Relaxed structures from a DFT study of F on O's site in amorphous In-Ga-Zn oxide (In:Ga:Zn = 1:1:2)

They can include metastable forms and reference structures, such as a clean host or a free molecule. Learned potentials proposed many of the starting structures, and made any amorphous part.

A periodic cell (FGa18In18O89Zn36, charge +1), relaxed in r2SCAN:
162
Lattice="12.7258 0 0 0 12.7258 0 0 0 12.7258" pbc="T T T"
Zn 6.227 10.196 0.024
O 7.21 11.807 0.031
In 3.504 2.207 0.135
In 6.537 5.933 0.113
Zn 10.747 7.2 0.224
O 4.395 4.072 0.264
Ga 0.651 8.827 0.277
O 12.458 1.033 0.378
O 9.913 2.432 0.416
O 9.985 12.204 0.383
Zn 0.751 5.554 0.575
O 7.593 7.733 0.598
O 12.349 10.337 0.718
O 2.317 8.422 0.805
Ga 8.309 3.127 1.022
O 12.566 7.308 0.984
In 0.979 12.142 1.071
O 6.995 1.823 1.15
O 12.26 4.272 1.325
O 2.224 1.206 1.425
Zn 3.565 9.71 1.498
Zn 8.47 11.595 1.529
O 2.527 5.492 1.599
Zn 10.767 0.914 1.662
O 9.479 9.754 1.663
Zn 0.427 2.502 1.76
O 5.589 9.745 1.856
O 5.596 5.862 2.034
Ga 8.774 8.081 2.021
Ga 4.181 4.652 2.132
O 10.218 6.862 2.155
Zn 10.69 4.892 2.375
Zn 2.373 7.243 2.409
O 2.398 11.002 2.382
O 8.911 4.05 2.515
In 11.175 10.677 2.545
O 4.401 2.793 2.662
O 4.977 12.674 2.741
Zn 3.122 0.086 2.835
Zn 6.002 1.55 2.851
Zn 12.035 7.428 2.881
In 5.717 7.776 2.883
O 11.665 1.967 3.008
O 12.719 12.089 2.958
O 9.994 12.305 3.078
O 3.725 8.295 3.226
Ga 5.762 11.089 3.172
O 7.501 11.591 3.233
O 1.44 2.856 3.533
O 7.707 7.928 3.478
O 11.973 9.145 3.688
O 0.998 6.867 3.897
O 3.419 4.824 4.037
Ga 3.231 2.933 4.071
Ga 8.048 3.773 4.086
Zn 0.266 1.034 4.205
O 7.202 2.125 4.215
In 1.04 4.791 4.18
O 11.574 4.822 4.183
In 1.136 10.754 4.189
Ga 8.887 11.737 4.396
Zn 10.952 2.898 4.502
O 2.072 0.044 4.555
O 5.271 10.381 4.754
O 7.058 5.037 4.892
O 5.544 7.386 5.078
In 3.981 8.825 5.311
O 9.266 3.143 5.403
Zn 4.369 5.861 5.377
In 7.649 6.995 5.359
O 1.942 9.303 5.423
O 9.378 10.266 5.413
Zn 10.951 5.81 5.685
Ga 1.325 7.548 5.695
In 11.162 9.127 5.675
O 12.341 10.882 5.675
O 3.301 2.314 5.768
O 9.75 7.292 5.836
O 8.784 0.09 5.928
Ga 8.033 1.767 5.914
O 12.053 1.877 5.861
Ga 2.976 0.511 6.093
O 1.275 4.59 6.222
O 2.958 7.062 6.43
O 12.349 7.402 6.398
Zn 5.662 11.125 6.477
O 4.694 0.018 6.565
Zn 6.466 4.098 6.574
Zn 10.713 1.077 6.933
O 6.646 2.215 7.017
Zn 12.722 3.343 7.028
O 4.788 4.883 6.965
In 2.976 3.809 7.321
O 11.082 4.598 7.332
O 4.43 9.683 7.267
In 9.05 11.11 7.316
Zn 0.212 11.599 7.318
O 7.478 7.493 7.421
O 1.932 12.61 7.459
O 8.005 4.873 7.58
O 7.061 10.469 7.663
Zn 9.325 7.52 7.796
O 11.064 12.15 7.839
Ga 5.404 1.13 7.86
O 9.254 1.989 7.875
Zn 6.1 8.745 7.859
F 10.283 9.369 7.86
Ga 9.464 3.847 8.013
Zn 12.02 6.263 8.076
O 1.27 2.864 8.437
Zn 3.467 6.712 8.359
In 2.863 10.278 8.413
O 4.024 2.149 8.495
O 0.842 10.27 8.619
In 6.722 5.882 8.929
O 5.271 7.366 8.991
O 6.35 0.196 9.102
Zn 8.093 1.06 9.192
O 3.193 4.934 9.175
O 0.732 6.074 9.165
O 10.524 7.057 9.229
In 2.299 1.092 9.255
O 8.833 11.855 9.315
O 2.939 8.432 9.639
Zn 6.946 11.126 9.604
Ga 10.647 12.155 9.636
O 3.374 11.869 9.748
O 9.382 4.096 9.868
Zn 4.365 3.538 9.99
O 6.12 4.194 9.995
In 1.332 4.269 10.122
O 0.598 0.288 10.195
Zn 11.227 8.667 10.234
Ga 9.647 5.827 10.441
Zn 1.441 7.358 10.379
O 10.708 1.001 10.536
O 7.961 6.608 10.537
O 11.296 10.71 10.546
In 0.695 10.902 10.579
Zn 7.7 3.498 10.789
In 4.731 8.467 10.764
O 6.699 9.55 10.774
O 2.809 2.6 10.907
O 7.72 1.536 11.155
O 12.556 3.234 11.191
O 0.328 8.77 11.154
Ga 12.376 1.429 11.274
Zn 8.11 8.344 11.458
Ga 3.718 11.747 11.545
O 1.69 5.786 11.638
O 10.017 8.622 11.797
Zn 9.409 0.91 11.947
O 10.659 5.628 11.914
O 4.903 6.861 12.017
O 4.38 10.124 12.105
O 1.977 11.424 12.133
O 4.681 0.534 12.185
Ga 6.534 0.736 12.417
Zn 11.147 3.826 12.379
Zn 3.426 5.717 12.396
Zn 10.505 10.447 12.429
O 7.787 4.378 12.536

A periodic cell (FGa18In18O89Zn36, charge +1), relaxed in HSE06:
162
Lattice="12.7258 0 0 0 12.7258 0 0 0 12.7258" pbc="T T T"
Zn 6.2 10.215 0.026
In 3.482 2.184 0.094
O 7.197 11.813 0.051
In 6.55 5.947 0.162
Zn 10.749 7.197 0.218
O 4.368 4.026 0.289
Ga 0.657 8.837 0.274
O 12.467 1.028 0.38
O 9.905 2.44 0.413
O 9.978 12.205 0.378
Zn 0.763 5.564 0.579
O 7.617 7.722 0.6
O 12.355 10.343 0.722
O 2.308 8.435 0.829
Ga 8.304 3.126 1.024
O 12.57 7.319 0.973
O 6.992 1.827 1.148
In 0.987 12.148 1.076
O 12.255 4.282 1.316
O 2.235 1.208 1.415
Zn 3.557 9.7 1.546
Zn 8.477 11.581 1.532
O 2.54 5.501 1.588
Zn 10.771 0.909 1.657
O 9.488 9.748 1.674
Zn 0.412 2.514 1.766
O 5.581 9.742 1.867
O 5.572 5.87 2.04
Ga 8.779 8.083 2.031
Ga 4.17 4.637 2.137
O 10.22 6.866 2.148
Zn 10.684 4.897 2.375
Zn 2.376 7.236 2.418
O 2.392 11.017 2.389
O 8.904 4.046 2.517
In 11.182 10.674 2.538
O 4.408 2.809 2.718
Zn 3.13 0.093 2.832
Zn 5.991 1.561 2.85
O 4.986 12.668 2.769
Zn 12.036 7.443 2.867
In 5.714 7.772 2.903
O 11.661 1.961 3.01
O 12.719 12.082 2.953
O 9.999 12.288 3.074
O 3.735 8.284 3.233
Ga 5.771 11.085 3.183
O 7.511 11.566 3.244
O 1.432 2.877 3.533
O 7.701 7.907 3.475
O 11.95 9.149 3.687
O 0.988 6.858 3.894
O 3.385 4.844 4.034
Ga 3.215 2.959 4.089
Ga 8.047 3.769 4.089
Zn 0.264 1.043 4.209
O 7.206 2.126 4.207
In 1.023 4.794 4.2
O 11.567 4.823 4.183
In 1.14 10.78 4.192
Ga 8.897 11.735 4.394
Zn 10.954 2.899 4.507
O 2.07 0.055 4.555
O 5.275 10.371 4.759
O 7.074 5.038 4.899
O 5.543 7.389 5.083
In 3.982 8.829 5.309
O 9.259 3.131 5.399
Zn 4.344 5.875 5.374
In 7.649 6.987 5.357
O 1.953 9.3 5.365
O 9.401 10.282 5.422
Zn 10.94 5.806 5.689
Ga 1.322 7.567 5.674
In 11.168 9.134 5.666
O 12.371 10.857 5.688
O 3.28 2.325 5.773
O 9.751 7.299 5.821
O 8.781 0.092 5.923
Ga 8.021 1.764 5.901
O 12.039 1.881 5.867
Ga 2.957 0.528 6.099
O 1.264 4.587 6.227
O 2.948 7.085 6.424
O 12.355 7.417 6.391
Zn 5.636 11.126 6.484
O 4.666 0.017 6.572
Zn 6.446 4.101 6.581
Zn 10.694 1.075 6.933
O 4.752 4.869 6.941
O 6.633 2.206 6.996
Zn 12.713 3.341 7.037
In 2.955 3.803 7.321
O 11.067 4.605 7.334
O 4.423 9.67 7.27
In 9.045 11.117 7.308
Zn 0.229 11.6 7.326
O 7.491 7.485 7.404
O 1.883 12.693 7.453
O 7.988 4.864 7.585
O 7.063 10.468 7.651
Zn 9.338 7.536 7.78
Zn 6.113 8.734 7.835
O 11.067 12.152 7.836
Ga 5.396 1.128 7.85
O 9.246 1.994 7.881
F 10.273 9.382 7.855
Ga 9.451 3.848 8.013
Zn 12.035 6.273 8.066
Zn 3.508 6.692 8.342
O 1.264 2.878 8.447
O 4.016 2.14 8.487
In 2.898 10.214 8.477
O 0.889 10.283 8.632
In 6.756 5.889 8.947
O 5.301 7.359 8.99
O 6.346 0.188 9.082
In 2.287 1.1 9.243
Zn 8.084 1.053 9.194
O 3.178 4.929 9.159
O 0.7 6.061 9.204
O 10.536 7.068 9.217
O 8.839 11.853 9.3
Zn 6.955 11.116 9.587
Ga 10.649 12.151 9.625
O 2.975 8.392 9.658
O 3.359 11.852 9.744
O 9.373 4.11 9.862
Zn 4.366 3.542 9.952
O 6.125 4.195 9.968
In 1.329 4.267 10.123
O 0.614 0.293 10.211
Zn 11.244 8.67 10.242
Ga 9.67 5.835 10.421
Zn 1.452 7.341 10.395
O 10.718 0.985 10.539
O 7.994 6.623 10.514
O 11.315 10.719 10.537
In 0.702 10.919 10.578
Zn 7.69 3.514 10.803
In 4.767 8.437 10.772
O 6.706 9.544 10.779
O 2.809 2.593 10.888
O 7.71 1.538 11.157
O 12.563 3.223 11.19
O 0.352 8.782 11.153
Ga 12.379 1.424 11.279
Zn 8.125 8.341 11.46
Ga 3.711 11.735 11.537
O 1.711 5.765 11.64
O 10.032 8.633 11.796
Zn 9.411 0.921 11.944
O 10.649 5.629 11.909
O 4.933 6.824 12.001
O 4.38 10.11 12.07
O 1.973 11.43 12.136
O 4.679 0.522 12.176
Ga 6.53 0.738 12.423
Zn 11.155 3.831 12.369
Zn 3.446 5.691 12.404
Zn 10.527 10.458 12.422
O 7.756 4.379 12.555

A periodic cell (FGa18In18O89Zn36, charge -1), relaxed in r2SCAN:
162
Lattice="12.7258 0 0 0 12.7258 0 0 0 12.7258" pbc="T T T"
Zn 6.286 10.129 0.032
In 3.536 2.24 0.131
O 4.394 4.123 0.134
Ga 0.668 8.776 0.205
Zn 10.785 7.186 0.281
O 12.475 1.033 0.353
O 9.906 2.449 0.41
Zn 0.754 5.503 0.571
O 7.594 7.842 0.584
O 9.976 12.228 0.592
O 2.342 8.397 0.732
O 12.355 10.263 0.726
Ga 8.297 3.16 1.007
O 12.609 7.288 1.035
In 0.995 12.09 0.999
O 7.056 1.786 1.116
O 2.249 1.141 1.333
O 12.272 4.207 1.363
Zn 3.607 9.704 1.373
O 2.559 5.522 1.498
Zn 10.81 0.997 1.553
Zn 8.416 11.539 1.573
O 9.432 9.78 1.77
Zn 0.439 2.385 1.88
O 5.644 5.89 1.932
O 5.644 9.724 1.857
Ga 4.22 4.694 2.001
Ga 8.759 8.072 2.039
O 10.219 6.87 2.184
Zn 2.339 7.243 2.347
O 2.457 10.993 2.256
Zn 10.685 4.898 2.391
O 4.38 2.771 2.456
O 8.881 4.082 2.51
O 5.11 12.631 2.486
In 11.19 10.53 2.603
Zn 3.25 0.074 2.662
Zn 5.99 1.564 2.741
Zn 12 7.456 2.942
In 5.728 7.764 2.87
O 0.024 11.941 2.85
O 11.572 1.8 3.092
Ga 5.82 11.09 3.133
O 3.722 8.263 3.163
O 7.56 11.653 3.296
O 1.523 2.963 3.372
O 7.679 7.909 3.477
O 10.226 12.025 3.698
O 0.985 6.824 3.839
Ga 3.271 2.958 3.929
O 3.541 4.831 3.898
O 11.849 9.089 3.917
O 7.033 2.28 4.138
Ga 7.986 3.894 4.084
O 11.563 4.682 4.187
In 0.994 4.761 4.153
In 1.348 10.919 4.17
Zn 11.853 0.263 4.321
O 2.612 12.579 4.474
Zn 10.944 2.837 4.589
O 5.234 10.394 4.687
Ga 8.774 11.55 4.674
O 6.978 5.117 4.934
O 5.538 7.464 5.123
Zn 4.473 5.847 5.214
In 3.874 8.824 5.206
O 1.799 9.288 5.346
O 9.177 3.119 5.354
In 7.684 7.072 5.442
O 9.748 7.066 5.385
O 3.464 2.351 5.625
Ga 1.246 7.512 5.646
O 8.892 9.971 5.59
O 12.689 11.714 5.604
Ga 7.857 1.771 5.734
Zn 10.911 5.645 5.743
In 10.857 8.776 5.793
O 8.662 0.161 5.962
Ga 3.255 0.548 5.99
O 11.845 1.762 6.097
O 1.269 4.4 6.155
O 2.922 7.045 6.292
O 12.334 7.122 6.358
Zn 5.63 11.08 6.417
O 4.935 0.088 6.551
Zn 6.437 4.195 6.683
O 4.685 4.933 6.89
Zn 0.324 0.376 6.983
Zn 10.266 0.864 6.957
O 6.668 2.305 7.011
Zn 12.626 3.358 7.098
O 4.232 9.71 7.11
In 2.956 3.695 7.248
Zn 12.069 10.588 7.151
O 2.156 0.111 7.415
O 11.052 4.55 7.396
O 7.554 7.827 7.421
O 8.019 4.99 7.549
In 8.649 9.825 7.644
Zn 5.812 8.662 7.704
Ga 5.51 1.177 7.913
O 6.695 10.438 7.871
O 11.401 12.331 7.931
O 9.236 2.05 8.057
Ga 9.414 3.881 8.073
Zn 3.64 6.421 8.06
Zn 11.946 6.311 8.163
In 2.789 10.386 8.347
O 1.256 2.803 8.419
O 4.099 2.2 8.469
O 0.761 10.33 8.475
O 5.202 7.303 8.939
O 0.851 6.077 9.01
In 6.948 6.107 8.953
O 3.191 4.851 9.111
O 8.819 11.788 9.095
Zn 8.12 1.005 9.204
O 6.323 0.285 9.262
In 2.43 1.14 9.332
O 10.705 6.97 9.456
F 9.18 9.158 9.517
Ga 10.567 12.088 9.554
O 2.895 8.731 9.742
Zn 6.91 11.196 9.684
O 3.422 11.903 9.719
O 9.333 4.167 9.909
O 6.187 4.317 9.873
Zn 4.444 3.623 9.969
In 1.335 4.29 10.07
O 0.699 0.313 10.198
Zn 1.474 7.407 10.218
Zn 11.13 8.645 10.31
Ga 9.7 5.86 10.52
In 0.662 10.889 10.478
O 10.702 0.863 10.607
O 11.281 10.734 10.576
O 7.967 6.628 10.719
In 4.706 8.533 10.717
Zn 7.66 3.505 10.768
O 6.654 9.571 10.812
O 2.864 2.641 10.888
O 12.535 3.221 11.119
O 0.328 8.762 11.097
Ga 12.382 1.406 11.223
O 7.745 1.536 11.177
Zn 8.215 8.477 11.386
Ga 3.709 11.742 11.531
O 1.637 5.808 11.585
Zn 9.394 0.88 11.991
O 4.897 6.918 11.951
O 10.075 8.663 11.994
O 1.953 11.367 12.046
O 4.687 0.544 12.148
O 10.527 5.559 12.105
O 4.401 10.171 12.165
Zn 3.403 5.791 12.313
Ga 6.539 0.707 12.394
Zn 11.202 3.799 12.396
O 7.677 4.347 12.529
Zn 10.571 10.504 12.478
In 6.609 6.054 12.712
O 7.264 11.781 12.717

A periodic cell (FGa18In18O89Zn36, charge -1), relaxed in HSE06:
162
Lattice="12.7258 0 0 0 12.7258 0 0 0 12.7258" pbc="T T T"
Zn 6.257 10.193 0.02
In 3.508 2.217 0.102
In 6.576 6.05 0.068
O 7.215 11.832 0.078
O 4.365 4.08 0.187
Zn 10.776 7.199 0.233
Ga 0.673 8.801 0.187
O 9.874 2.443 0.342
O 12.515 1.054 0.403
Zn 0.741 5.507 0.545
O 7.623 7.798 0.571
O 9.964 12.236 0.553
O 2.333 8.416 0.742
O 12.354 10.272 0.723
Ga 8.292 3.147 0.988
O 12.605 7.304 0.983
In 1.011 12.1 1.024
O 6.996 1.847 1.137
O 2.285 1.131 1.34
O 12.233 4.227 1.338
Zn 3.599 9.715 1.388
Zn 10.781 1.033 1.483
O 2.541 5.522 1.5
Zn 8.439 11.547 1.585
O 9.439 9.76 1.758
Zn 0.387 2.417 1.897
O 5.64 9.72 1.863
Ga 4.176 4.667 2.036
O 5.571 5.901 1.955
Ga 8.764 8.06 2.027
O 10.229 6.866 2.147
Zn 2.354 7.248 2.34
O 2.451 10.998 2.275
Zn 10.676 4.892 2.393
O 4.373 2.785 2.544
O 8.897 4.038 2.505
O 5.111 12.615 2.548
In 11.192 10.52 2.573
Zn 3.257 0.065 2.681
Zn 5.965 1.566 2.769
Zn 12.03 7.448 2.876
In 5.698 7.771 2.877
O 0.028 11.912 2.855
O 11.527 1.783 3.082
O 3.709 8.289 3.186
Ga 5.839 11.074 3.154
O 7.572 11.633 3.304
O 1.481 2.973 3.383
O 7.663 7.833 3.434
O 10.218 12 3.656
O 0.994 6.822 3.827
O 3.453 4.835 3.921
O 11.887 9.076 3.859
Ga 3.219 2.956 3.962
O 7.098 2.19 4.138
Ga 8.015 3.801 4.07
O 11.563 4.675 4.19
In 0.99 4.773 4.175
In 1.342 10.928 4.184
Zn 11.826 0.236 4.284
O 2.585 12.582 4.488
Zn 10.963 2.822 4.601
O 5.306 10.368 4.727
Ga 8.792 11.534 4.666
O 6.979 5.027 4.877
O 5.524 7.421 5.076
Zn 4.376 5.866 5.232
In 3.913 8.849 5.222
In 7.657 6.947 5.348
O 1.836 9.308 5.344
O 9.191 3.083 5.371
O 9.723 7.066 5.432
O 8.955 9.904 5.457
O 3.435 2.342 5.644
Ga 1.272 7.535 5.611
O 12.648 11.702 5.606
Zn 10.903 5.64 5.733
In 10.93 8.755 5.704
Ga 7.877 1.73 5.763
O 8.682 0.118 5.977
Ga 3.228 0.54 6.004
O 11.824 1.769 6.141
O 1.264 4.394 6.162
O 2.931 7.079 6.3
O 12.363 7.119 6.312
Zn 5.711 11.081 6.467
O 4.889 0.037 6.565
Zn 6.391 4.153 6.618
O 4.659 4.924 6.882
Zn 0.278 0.361 6.965
Zn 10.25 0.877 7
O 6.621 2.271 6.959
Zn 12.615 3.374 7.125
O 4.292 9.716 7.146
Zn 12.059 10.573 7.185
In 2.938 3.687 7.258
O 7.481 7.679 7.331
O 2.105 0.173 7.413
O 11.028 4.565 7.395
In 8.684 9.392 7.42
O 7.955 4.94 7.528
Zn 5.836 8.663 7.755
O 6.903 10.374 7.823
Ga 5.492 1.149 7.892
Ga 9.383 3.883 8.044
O 11.305 12.278 7.966
O 9.167 2.057 8.053
Zn 3.654 6.426 8.078
Zn 11.953 6.352 8.134
O 1.247 2.832 8.443
In 2.819 10.309 8.386
O 4.093 2.185 8.458
O 0.799 10.351 8.483
In 6.913 6.032 8.954
O 0.815 6.081 9.037
O 5.23 7.291 8.956
O 3.18 4.85 9.099
O 6.33 0.217 9.174
In 2.423 1.147 9.314
Zn 8.047 1.102 9.296
O 10.664 7.089 9.344
F 9.267 9.444 9.362
Zn 7.118 11.153 9.643
O 2.947 8.661 9.73
O 3.364 11.869 9.722
Ga 10.598 12.177 9.656
Zn 4.43 3.601 9.946
O 9.322 4.224 9.867
O 6.164 4.312 9.911
O 8.808 12.108 9.884
In 1.338 4.311 10.07
O 0.745 0.348 10.247
Zn 1.473 7.399 10.247
Zn 11.144 8.72 10.27
Ga 9.726 5.929 10.424
In 0.703 10.937 10.477
O 10.815 0.991 10.638
O 8.001 6.666 10.616
O 11.355 10.789 10.593
In 4.738 8.508 10.744
Zn 7.679 3.594 10.814
O 6.664 9.552 10.825
O 2.876 2.63 10.875
O 0.353 8.794 11.082
O 7.656 1.649 11.236
O 12.619 3.269 11.2
Ga 12.461 1.461 11.283
Zn 8.198 8.454 11.405
Ga 3.702 11.737 11.525
O 1.668 5.814 11.58
Zn 9.344 0.809 11.859
O 10.066 8.69 11.933
O 10.608 5.613 11.972
O 4.909 6.885 11.953
O 4.67 0.535 12.143
O 4.391 10.16 12.145
O 1.956 11.369 12.073
Zn 3.414 5.76 12.341
Ga 6.512 0.746 12.432
Zn 11.155 3.824 12.356
Zn 10.582 10.527 12.447
O 7.725 4.426 12.572

A periodic cell (Ga18In18O90Zn36), relaxed in r2SCAN:
162
Lattice="12.7258 0 0 0 12.7258 0 0 0 12.7258" pbc="T T T"
In 3.526 2.246 0.147
O 4.383 4.167 0.057
Zn 6.338 10.04 0.088
O 7.25 11.727 0.068
Zn 10.743 7.21 0.302
Ga 0.683 8.737 0.282
O 12.459 1 0.408
O 9.925 2.39 0.464
Zn 0.714 5.492 0.634
O 9.976 12.175 0.638
O 7.426 8.095 0.773
O 12.373 10.252 0.753
O 2.339 8.388 0.94
In 1.003 12.092 1.034
O 7.056 1.768 1.14
Ga 8.33 3.114 1.081
O 12.569 7.277 1.067
Zn 3.528 9.877 1.131
O 2.24 1.138 1.344
O 12.246 4.2 1.436
O 2.564 5.518 1.538
Zn 10.804 0.945 1.613
Zn 8.42 11.483 1.628
O 5.764 5.67 1.778
O 9.484 9.748 1.832
Zn 0.424 2.365 1.92
O 5.414 9.738 1.862
Ga 4.223 4.68 2.034
O 10.172 6.884 2.199
Ga 8.724 8.101 2.177
In 5.822 7.675 2.321
O 2.472 11.01 2.281
O 4.34 2.74 2.389
Zn 10.644 4.917 2.438
Zn 2.459 7.218 2.522
O 5.11 12.619 2.532
O 8.887 4.022 2.595
In 11.219 10.535 2.636
Zn 3.251 0.097 2.689
Zn 5.969 1.559 2.751
O 0.039 11.931 2.907
Zn 12.012 7.434 2.955
O 11.569 1.775 3.138
Ga 5.754 11.041 3.17
O 7.531 11.504 3.337
O 1.539 2.957 3.382
O 4.074 7.594 3.487
O 7.516 7.889 3.528
O 10.206 12.03 3.704
Ga 3.29 2.949 3.94
O 3.641 4.78 3.909
O 0.977 6.776 3.865
O 11.841 9.065 3.953
Ga 7.918 3.905 4.134
O 6.973 2.281 4.173
In 0.936 4.713 4.179
O 11.522 4.653 4.22
In 1.383 10.926 4.212
Zn 11.838 0.237 4.37
O 2.561 12.633 4.49
Zn 10.857 2.813 4.584
O 5.132 10.41 4.729
Ga 8.775 11.497 4.693
O 6.878 5.132 4.95
Zn 4.555 5.927 5.162
O 1.87 9.21 5.203
O 9.674 6.921 5.284
In 3.956 8.748 5.261
O 9.112 3.111 5.414
In 7.637 7.074 5.504
O 3.466 2.358 5.646
O 9.022 9.926 5.6
Ga 1.238 7.49 5.663
In 10.756 8.632 5.684
O 12.661 11.634 5.663
Ga 7.802 1.732 5.752
Zn 10.856 5.563 5.787
O 5.615 7.511 5.863
O 8.633 0.126 5.971
Ga 3.235 0.562 6.014
O 11.797 1.764 6.098
O 1.206 4.398 6.184
O 2.875 7.036 6.354
O 12.279 7.186 6.358
Zn 5.586 11.054 6.477
O 4.894 0.068 6.598
Zn 6.332 4.15 6.677
O 4.61 4.91 6.863
Zn 0.303 0.437 6.96
Zn 10.233 0.851 6.965
O 6.644 2.272 7.057
Zn 12.577 3.369 7.147
O 4.239 9.7 7.174
In 2.909 3.705 7.264
Zn 12.18 10.677 7.312
O 2.108 0.2 7.428
O 10.992 4.546 7.444
O 7.905 4.878 7.605
O 7.831 7.794 7.614
Zn 5.905 8.525 7.586
O 10.798 9.378 7.684
In 8.749 9.786 7.717
O 6.759 10.338 7.812
Ga 5.479 1.147 7.958
Zn 3.724 6.402 8.038
O 11.415 12.415 7.989
O 9.215 1.988 8.127
Ga 9.363 3.826 8.082
Zn 11.834 6.415 8.19
O 4.117 2.224 8.545
O 1.22 2.817 8.455
In 2.852 10.312 8.454
O 0.84 10.305 8.588
In 7.067 6.149 8.995
O 5.28 7.252 8.967
O 3.144 4.881 9.138
O 0.688 6.06 9.091
O 6.341 0.175 9.233
Zn 8.126 0.877 9.227
O 8.862 11.571 9.178
In 2.394 1.157 9.357
O 10.535 7.056 9.463
Zn 6.871 11.082 9.647
Ga 10.599 12.048 9.586
O 3.418 11.931 9.725
O 2.93 8.648 9.808
O 9.313 4.178 9.907
Zn 4.398 3.662 10.011
In 1.284 4.292 10.113
Zn 1.468 7.375 10.221
O 0.721 0.278 10.309
O 6.141 4.454 10.282
Zn 11.19 8.652 10.282
Ga 9.7 5.848 10.584
O 11.303 10.677 10.597
In 0.7 10.866 10.579
O 10.692 0.805 10.66
In 4.793 8.48 10.684
Zn 7.75 3.395 10.791
O 7.959 6.578 10.831
O 6.739 9.486 10.788
O 2.815 2.643 10.924
O 7.748 1.444 11.182
O 12.505 3.192 11.171
O 0.361 8.74 11.172
Ga 12.365 1.382 11.279
Ga 3.756 11.772 11.515
O 1.569 5.812 11.635
Zn 8.125 8.334 11.638
O 10.021 8.66 11.94
Zn 9.394 0.827 12.048
O 10.635 5.571 12.101
O 4.85 7 12.111
O 4.482 10.18 12.072
O 2.039 11.302 12.131
O 4.703 0.56 12.165
In 6.212 5.447 12.35
Ga 6.549 0.654 12.446
Zn 3.285 5.95 12.415
Zn 11.19 3.778 12.466
O 7.859 4.284 12.533
Zn 10.57 10.468 12.505
